Relaxed structures: LiAuH2

In LiAuH2, every H atom was replaced by F, Cl or Br. Each began in the structure of LiAuH2, and the atoms and the lattice relaxed within its symmetry.

LiAuH2 (R-3m), relaxed in PBEsol (Quantum ESPRESSO):
{"group": "R-3m", "cell": {"a": 3.135, "c": 14.17}, "sites": [["Au", "3b", 0, 0, 0.5], ["H", "6c", 0, 0, 0.3838], ["Li", "3a", 0, 0, 0]]}

LiAuH2 (R-3m), relaxed in mBEEF (VASP):
{"group": "R-3m", "cell": {"a": 3.218, "c": 14.196}, "sites": [["Au", "3b", 0, 0, 0.5], ["H", "6c", 0, 0, 0.3855], ["Li", "3a", 0, 0, 0]]}

LiAuF2 (R-3m), relaxed in PBEsol (Quantum ESPRESSO):
{"group": "R-3m", "cell": {"a": 2.951, "c": 18.622}, "sites": [["Au", "3b", 0, 0, 0.5], ["F", "6c", 0, 0, 0.3894], ["Li", "3a", 0, 0, 0]]}

LiAuF2 (R-3m), relaxed in r2SCAN (VASP):
{"group": "R-3m", "cell": {"a": 2.967, "c": 18.666}, "sites": [["Au", "3b", 0, 0, 0.5], ["F", "6c", 0, 0, 0.389], ["Li", "3a", 0, 0, 0]]}

LiAuF2 (R-3m), relaxed in mBEEF (VASP):
{"group": "R-3m", "cell": {"a": 2.975, "c": 18.6}, "sites": [["Au", "3b", 0, 0, 0.5], ["F", "6c", 0, 0, 0.3891], ["Li", "3a", 0, 0, 0]]}

LiAuCl2 (R-3m), relaxed in HSE06 (VASP):
{"group": "R-3m", "cell": {"a": 3.794, "c": 21.68}, "sites": [["Au", "3b", 0, 0, 0.5], ["Cl", "6c", 0, 0, 0.3946], ["Li", "3a", 0, 0, 0]]}

LiAuCl2 (R-3m), relaxed in PBEsol (Quantum ESPRESSO):
{"group": "R-3m", "cell": {"a": 3.649, "c": 21.595}, "sites": [["Au", "3b", 0, 0, 0.5], ["Cl", "6c", 0, 0, 0.3949], ["Li", "3a", 0, 0, 0]]}

LiAuCl2 (R-3m), relaxed in r2SCAN (VASP):
{"group": "R-3m", "cell": {"a": 3.67, "c": 21.816}, "sites": [["Au", "3b", 0, 0, 0.5], ["Cl", "6c", 0, 0, 0.3951], ["Li", "3a", 0, 0, 0]]}

LiAuCl2 (R-3m), relaxed in mBEEF (VASP):
{"group": "R-3m", "cell": {"a": 3.801, "c": 21.545}, "sites": [["Au", "3b", 0, 0, 0.5], ["Cl", "6c", 0, 0, 0.3947], ["Li", "3a", 0, 0, 0]]}

LiAuBr2 (R-3m), relaxed in HSE06 (VASP):
{"group": "R-3m", "cell": {"a": 4.083, "c": 22.854}, "sites": [["Au", "3b", 0, 0, 0.5], ["Br", "6c", 0, 0, 0.3946], ["Li", "3a", 0, 0, 0]]}

LiAuBr2 (R-3m), relaxed in PBEsol (Quantum ESPRESSO):
{"group": "R-3m", "cell": {"a": 3.944, "c": 22.693}, "sites": [["Au", "3b", 0, 0, 0.5], ["Br", "6c", 0, 0, 0.3946], ["Li", "3a", 0, 0, 0]]}

LiAuBr2 (R-3m), relaxed in r2SCAN (VASP):
{"group": "R-3m", "cell": {"a": 3.966, "c": 22.988}, "sites": [["Au", "3b", 0, 0, 0.5], ["Br", "6c", 0, 0, 0.3952], ["Li", "3a", 0, 0, 0]]}

LiAuBr2 (R-3m), relaxed in mBEEF (VASP):
{"group": "R-3m", "cell": {"a": 4.088, "c": 22.731}, "sites": [["Au", "3b", 0, 0, 0.5], ["Br", "6c", 0, 0, 0.3949], ["Li", "3a", 0, 0, 0]]}
